Relaxed surfaces of La3SrLuSi3O13 (P21)

Miller indices refer to the conventional cell with roughly a = 9.6 Å, b = 7.1 Å, c = 9.5 Å, beta = 119.6°. A slab's termination, or an adsorbate's site, needn't be the most stable one. Unless it was free, the lattice is the bulk crystal's, which may come from another functional.

A (010) slab (12 La, 4 Lu, 52 O, 12 Si and 4 Sr atoms), relaxed in r2SCAN with the first 34 atoms held:
84
Lattice="9.5285 0 0 -4.7324 8.3459 0 0 0 29.9013" pbc="T T F"
O 5.974 1.397 13.142
O 3.08 2.649 13.128
O 5.468 4.284 13.132
La 2.138 0.154 13.177
O 9.32 0.18 13.224
Lu -1.172 2.089 13.183
Si 1.611 3.328 13.165
O -1.384 4.405 13.2
O 1.674 4.947 13.201
Si -2.773 5.258 13.166
La 3.759 6.345 13.176
O -0.334 7.477 13.201
Si 1.167 8.121 13.166
O 0.725 2.844 14.45
O -2.795 6.23 14.494
O 1.891 7.504 14.499
La -0.005 5.626 14.947
Sr 4.8 2.713 14.954
O 2.856 0.829 15.431
O 7.628 2.078 15.439
O 4.09 5.559 15.488
Si 3.629 0.225 16.733
La 1.037 2.001 16.742
Si 7.569 3.087 16.733
O -0.672 4.062 16.699
Si 3.185 5.018 16.732
O 1.716 5.697 16.695
Lu 5.968 6.257 16.75
O -1.178 6.949 16.709
La 2.658 8.192 16.744
O 5.13 0.869 16.768
O 3.122 3.398 16.768
O 6.18 3.94 16.767
O -4.524 8.166 16.791
Sr 4.903 2.771 7.955
O 2.939 1.096 8.283
O 7.359 2.019 8.44
O 4.442 5.407 8.353
O 1.951 5.944 9.363
Si 3.566 0.256 9.525
Si 3.325 5.12 9.502
O -1.456 7.013 9.504
O 5.12 0.78 9.647
La 1.123 2.047 9.61
O -0.531 3.826 9.569
Si 7.603 3.048 9.683
O 3.161 3.499 9.652
O -4.507 8.245 9.686
La 2.684 8.247 9.692
O 6.279 3.999 9.811
Lu -3.56 6.31 9.798
O 2.914 0.89 10.929
O 4.083 5.604 10.897
O 7.567 2.088 11.043
Sr 0.082 5.694 11.01
La 4.801 2.695 11.381
O 0.727 2.72 11.947
O -2.878 6.326 11.939
O 1.959 7.516 11.887
O 4.038 5.506 18.047
O 2.927 0.843 18.09
O 7.604 2.096 18.057
Sr 0.014 5.686 18.424
La 4.749 2.708 18.689
O -2.878 6.319 18.974
O 0.735 2.569 19.136
O 1.967 7.505 19.058
Lu 8.345 2.036 20.117
O -1.431 4.348 20.117
La 2.1 0.122 20.172
O 1.646 4.864 20.236
Si -2.772 5.274 20.243
O 5.391 4.426 20.324
La 3.696 6.305 20.254
O -0.337 7.544 20.314
O 9.296 0.113 20.423
O 6.172 1.352 20.417
Si 1.522 3.244 20.412
Si 1.211 8.094 20.396
O 2.944 2.482 20.493
O -2.439 6.223 21.544
O 0.439 3.105 21.64
O 1.761 7.206 21.671
La -0.072 5.57 21.82

A (001) slab (12 La, 4 Lu, 52 O, 12 Si and 4 Sr atoms), relaxed in r2SCAN:
84
Lattice="7.1338 0 0 0 9.5942 0 0 0 32.5341" pbc="T T F"
O 1.712 0.363 7.944
O 5.715 2.721 8.595
La 1.945 7.865 8.739
Sr 3.488 1.832 8.814
O 6.712 8.302 8.775
O 4.124 8.899 8.762
La 0.022 1.133 9.122
O 3.54 4.401 9.611
Si 5.326 8.246 9.578
O 1.078 5.551 9.699
O 1.469 2.884 10.038
La 5.857 4.483 10.048
Si 2.086 4.427 10.291
O 5.03 6.823 10.261
O 1.641 8.996 10.744
O 5.523 9.213 10.988
O 3.82 1.717 11.39
O 6.481 2.034 11.555
Si 5.215 1.032 11.834
O 2.071 4.41 11.963
Lu 1.734 2.18 12.203
Si 1.687 8.449 12.255
O 5.6 5.092 12.366
Lu 5.297 7.159 12.407
O 0.392 7.538 12.718
O 3.034 7.603 12.716
O 1.696 0.196 13.211
O 5.203 0.65 13.408
La 5.308 3.477 13.944
La 1.672 5.71 13.956
O 0.501 2.689 14.101
O 3.032 2.523 14.186
O 5.242 7.694 14.651
La 3.467 9.44 14.911
Sr 7.041 9.423 14.915
O 3.956 5.418 14.954
O 6.605 5.423 15.113
Si 1.732 2.625 15.181
Si 5.251 6.281 15.447
O 1.688 7.667 15.464
O 1.712 1.268 16.069
O 1.693 3.957 16.085
O 5.259 0.549 16.449
O 5.279 3.238 16.465
O 5.254 6.432 17.07
Si 1.684 7.819 17.087
Si 5.299 1.881 17.353
O 3.038 8.677 17.421
Sr 3.474 4.677 17.62
La 7.034 4.66 17.623
O 0.39 8.682 17.58
O 1.675 6.406 17.883
O 6.599 1.983 18.348
O 4.068 1.816 18.433
La 1.741 1.029 18.59
La 5.239 8.39 18.578
O 1.636 3.856 19.126
O 5.263 4.31 19.323
O 6.601 6.497 19.818
O 3.959 6.562 19.816
Lu 1.731 6.941 20.127
O 2.033 9.008 20.168
Lu 5.301 2.325 20.332
Si 5.253 5.651 20.279
O 5.638 0.096 20.572
Si 1.648 3.474 20.701
O 2.914 2.472 20.979
O 0.253 2.789 21.144
O 1.956 4.886 21.546
O 5.208 5.104 21.791
Si 5.653 0.078 22.243
O 1.463 7.277 22.274
La 2.29 0.023 22.486
O 5.036 1.622 22.496
O 4.645 8.549 22.835
O 7.106 0.104 22.923
Si 1.759 5.854 22.956
La 3.589 3.373 23.412
Sr 7.055 2.674 23.72
O 0.557 5.201 23.772
O 3.145 5.798 23.759
La 5.512 6.235 23.795
O 2.148 1.784 23.939
O 5.278 4.143 24.59

A (010) slab (12 La, 4 Lu, 52 O, 12 Si and 4 Sr atoms), relaxed in r2SCAN with the first 34 atoms held:
84
Lattice="9.5285 0 0 -4.7324 8.3459 0 0 0 29.4307" pbc="T T F"
Si 3.629 0.225 12.689
O 5.13 0.869 12.724
La 1.037 2.001 12.699
Si 7.569 3.087 12.689
O 3.122 3.398 12.724
O 6.18 3.94 12.723
O -0.672 4.062 12.655
Si 3.185 5.018 12.688
O 1.716 5.697 12.651
Lu 5.968 6.257 12.706
O -1.178 6.949 12.665
O -4.524 8.166 12.747
La 2.658 8.192 12.7
O 2.905 0.842 14.023
O 7.591 2.116 14.017
O 4.071 5.502 13.973
La 4.801 2.72 14.471
Sr -0.004 5.633 14.477
O 0.706 2.787 15.011
O -2.832 6.268 14.962
O 1.94 7.517 14.954
O 5.974 1.397 16.232
O 3.08 2.649 16.218
O 5.468 4.284 16.222
La 2.138 0.154 16.267
O 9.32 0.18 16.314
Lu -1.172 2.089 16.273
Si 1.611 3.328 16.255
O -1.384 4.405 16.29
O 1.674 4.947 16.291
Si -2.773 5.258 16.256
La 3.759 6.345 16.266
O -0.334 7.477 16.291
Si 1.167 8.121 16.256
O 2.092 7.498 7.902
O 0.516 2.519 8.035
O -3.175 6.386 8.155
O 2.906 2.381 9.036
La 2.121 0.09 9.142
O 6.288 1.391 9.125
Si 1.543 3.231 9.078
O 1.76 4.836 9.092
La 3.746 6.295 9.082
Si 1.254 8.149 9.124
O -0.309 7.709 9.239
O -1.567 4.302 9.267
O 5.264 4.402 9.309
Si -2.896 5.237 9.281
Lu -1.164 2.083 9.354
O 9.317 0.145 9.535
O 0.718 2.982 10.516
O 1.873 7.454 10.51
Sr 4.71 2.554 10.614
O -2.679 6.169 10.65
La -0.003 5.607 10.689
O 2.796 0.838 11.449
O 7.69 1.997 11.502
O 4.086 5.672 11.515
O 0.768 2.918 17.616
O -2.757 6.216 17.626
O 1.827 7.485 17.642
Sr 4.779 2.656 17.944
La 0.027 5.611 17.979
O 2.841 0.752 18.634
O 7.767 2.081 18.553
O 3.97 5.87 18.752
O 6.225 4.016 19.647
Lu 5.946 6.31 19.651
La 2.731 8.255 19.673
La 1.129 2.022 19.794
Si 7.569 3.11 19.814
O 3.149 3.498 19.778
O 5.163 0.782 19.881
Si 3.62 0.246 19.981
O -0.616 4.026 19.983
Si 3.264 5.104 20.023
O -4.479 8.242 19.97
O -1.307 6.964 20.129
O 1.815 5.84 20.228
O 7.243 2.152 21.096
O 3.049 1.149 21.223
O 4.387 5.237 21.203
La 4.879 2.78 21.427
Sr -0.033 5.611 21.768

A (011) slab (12 La, 4 Lu, 52 O, 12 Si and 4 Sr atoms), relaxed in r2SCAN with the first 38 atoms held:
84
Lattice="9.5942 0 0 4.7 10.9359 0 0 0 27.3486" pbc="T T F"
Si 2.101 3.505 11.607
O 5.079 8.895 11.72
La 9.593 0.466 11.869
O 6.669 3.26 11.866
O 11.711 5.109 11.923
O 7.478 10.517 11.973
O 5.582 0.873 12.156
O 10.379 2.766 12.195
O 3.478 2.881 12.192
Si 3.652 8.276 12.208
Lu 7.199 8.158 12.333
O 9.335 8.107 12.431
La 4.896 4.874 12.781
Si 6.489 2.007 12.899
O 12.391 9.492 12.914
O 8.907 5.097 13.227
O 3.865 7.041 13.227
O 7.863 1.335 13.445
La 10.824 6.713 13.566
La 3.665 0.968 13.805
O 6.626 6.302 13.876
O 1.029 0.583 14.079
O 5.595 2.63 14.122
Si 8 5.663 14.459
O 6.85 9.145 14.46
Sr 9.587 2.799 14.575
O 9.854 10.574 15.014
O 4.109 4.853 15.105
Si 5.942 10.328 15.148
Lu 11.99 10.469 15.05
O 11.011 4.833 15.218
O 8.893 6.779 15.257
O 11.67 8.147 15.384
O 2.818 2.552 15.493
O 7.82 4.455 15.544
Sr 4.902 7.202 15.492
Si 2.793 4.162 15.748
O 4.515 9.754 15.688
O 9.101 0.646 7.885
La 10.516 2.405 8.507
O 6.501 1.298 8.622
Si 7.961 0.931 9.026
O 4.652 6.799 8.952
O 6.718 4.843 9.087
Sr 5.002 9.164 9.063
O 10.235 5.07 9.293
O 4.233 0.029 9.789
O 1.53 0.384 9.801
Si 5.643 5.807 9.786
O 8.737 2.184 9.896
Lu 2.575 5.81 9.895
Sr 4.971 2.409 9.997
O 2.382 3.291 9.991
O 7.292 8.866 10.064
O 12.725 10.594 10.108
Si 7.519 10.447 10.331
O 4.458 4.851 10.449
La 8.412 4.613 10.684
O 12.227 7.75 10.998
La 10.533 9.734 11.044
O 6.445 6.348 11.147
La 8.663 8.899 16.202
O 7.867 1.317 16.33
O 6.888 10.865 16.433
La 6.061 3.109 16.548
O 10.058 2.684 17.035
Si 11.668 8.059 17.018
La 9.449 5.177 17.305
O 6.518 8.079 17.335
O 2.469 4.367 17.382
O 11.953 9.613 17.443
Lu 2.413 1.899 17.454
O 5.791 5.491 17.487
O 10.265 7.494 17.548
Si 8.739 1.875 17.62
O 3.374 7.233 17.582
O 4.293 2.733 18.127
O 7.827 3.075 18.206
La 4.575 9.408 18.191
Si 6.541 6.754 18.329
O 9.451 0.735 18.549
O 8.015 6.302 18.691
La 4.032 5.178 18.83
O 5.428 7.074 19.482

A (111) slab (18 La, 6 Lu, 78 O, 18 Si and 6 Sr atoms), relaxed in r2SCAN with the first 56 atoms held:
126
Lattice="11.9031 0 0 0.4871 11.9458 0 0 0 29.521" pbc="T T F"
O 11.678 10.248 12.11
O 6.439 3.378 12.305
O 4.395 7.946 12.347
O 8.998 3.187 12.531
La 10.822 1.517 12.732
La 4.479 1.941 12.747
Lu 1.826 4.709 12.749
Sr 9.821 5.656 12.697
Lu 2.052 10.688 12.736
La 5.979 9.755 12.766
O 6.274 0.244 12.976
O 11.448 7.51 13.082
O 8.897 0.062 13.209
O 4.086 5.114 13.329
O 7.391 5.816 13.499
O 0.769 0.465 13.722
O 11.794 3.721 13.698
La 10.054 9.658 13.865
Si 7.497 0.07 14.045
O 3.984 10.174 14.206
O 1.646 6.409 14.327
Si 0.555 7.62 14.337
O 1.283 9.092 14.311
O 6.309 8.066 14.514
La 7.688 3.621 14.694
Si 7.463 6.94 14.664
O 8.933 7.643 14.735
O 7.765 10.511 14.653
O 3.703 0.814 14.791
O 2.585 3.698 14.792
Si 4.065 4.392 14.791
Sr 3.838 7.713 14.769
O 5.263 3.309 14.9
Si 10.972 3.711 15.119
O 7.572 1.185 15.223
O 10.193 2.263 15.176
O 9.84 4.883 15.167
Si 4.029 11.261 15.411
La 1.461 1.662 15.602
O 11.645 7.547 15.766
O 10.688 10.799 15.799
O 4.094 5.476 15.996
O 7.402 6.163 16.1
O 12.022 3.86 16.337
O 2.651 11.238 16.295
O 5.21 11.047 16.52
Lu 9.454 0.624 16.739
Sr 5.546 1.57 16.687
Lu 9.68 6.602 16.726
La 7.034 9.377 16.722
La 0.691 9.801 16.737
La 1.703 5.669 16.755
O 2.486 8.104 16.965
O 7.173 3.424 17.071
O 5.109 7.922 17.198
O 11.713 1.028 17.318
La 8.539 5.875 9.002
Sr 2.28 9.99 9.073
O 3.749 11.747 9.055
O 1.171 3.893 9.152
O 10.528 4.856 9.231
O 6.285 6.32 9.193
O 8.141 8.625 9.193
Lu 5.98 8.384 9.338
O 11.824 9.677 9.545
O 3.881 8.149 9.715
La 1.867 1.903 9.984
Si 11.754 4.164 10.061
O 7.854 2.364 10.173
O 5.919 10.505 10.207
Si 4.761 11.686 10.322
O 10.047 0.055 10.46
O 4.85 1.229 10.549
Sr 7.687 0.081 10.647
Si 11.683 10.931 10.614
O 1.281 11.674 10.654
O 11.571 2.7 10.783
La 12.02 7.638 10.837
Si 8.401 8.47 10.803
O 7.957 4.932 10.945
O 9.56 7.333 10.888
Si 3.257 7.803 11.198
O 12 5.244 11.312
O 2.51 6.385 11.292
O 6.885 7.923 11.29
O 2.093 8.937 11.346
Si 7.835 3.333 11.395
La 5.778 5.719 11.62
O 3.978 11.316 11.744
O 8.584 9.712 11.797
O 2.583 2.926 11.859
O 8.878 8.353 17.689
O 2.83 1.594 17.806
La 5.738 5.583 17.778
O 7.622 0.093 17.942
Si 3.696 7.988 18.038
O 9.425 2.389 18.143
O 11.522 6.161 18.138
O 4.626 3.384 18.213
Si 8.28 3.554 18.243
O 8.978 4.99 18.22
O 2.006 4.073 18.573
O 3.563 6.431 18.575
Si 3.108 2.887 18.698
Sr 11.405 3.765 18.661
O 11.85 8.699 18.747
La 3.848 11.27 18.683
Si 11.76 0.422 18.837
O 10.758 11.575 18.884
O 6.618 10.119 18.962
O 1.56 11.361 19.046
O 3.657 9.089 19.177
Si 7.204 11.585 19.241
O 5.519 0.752 19.442
Si 11.731 7.196 19.42
La 9.643 9.342 19.516
O 7.633 3.126 19.723
O 11.51 1.591 19.969
Lu 5.511 2.954 20.134
La 9.204 1.297 20.241
O 3.343 2.763 20.322
O 5.231 5.004 20.342
O 1.079 6.577 20.259
O 10.395 7.395 20.331
La 2.992 5.417 20.518
O 8.249 11.526 20.524
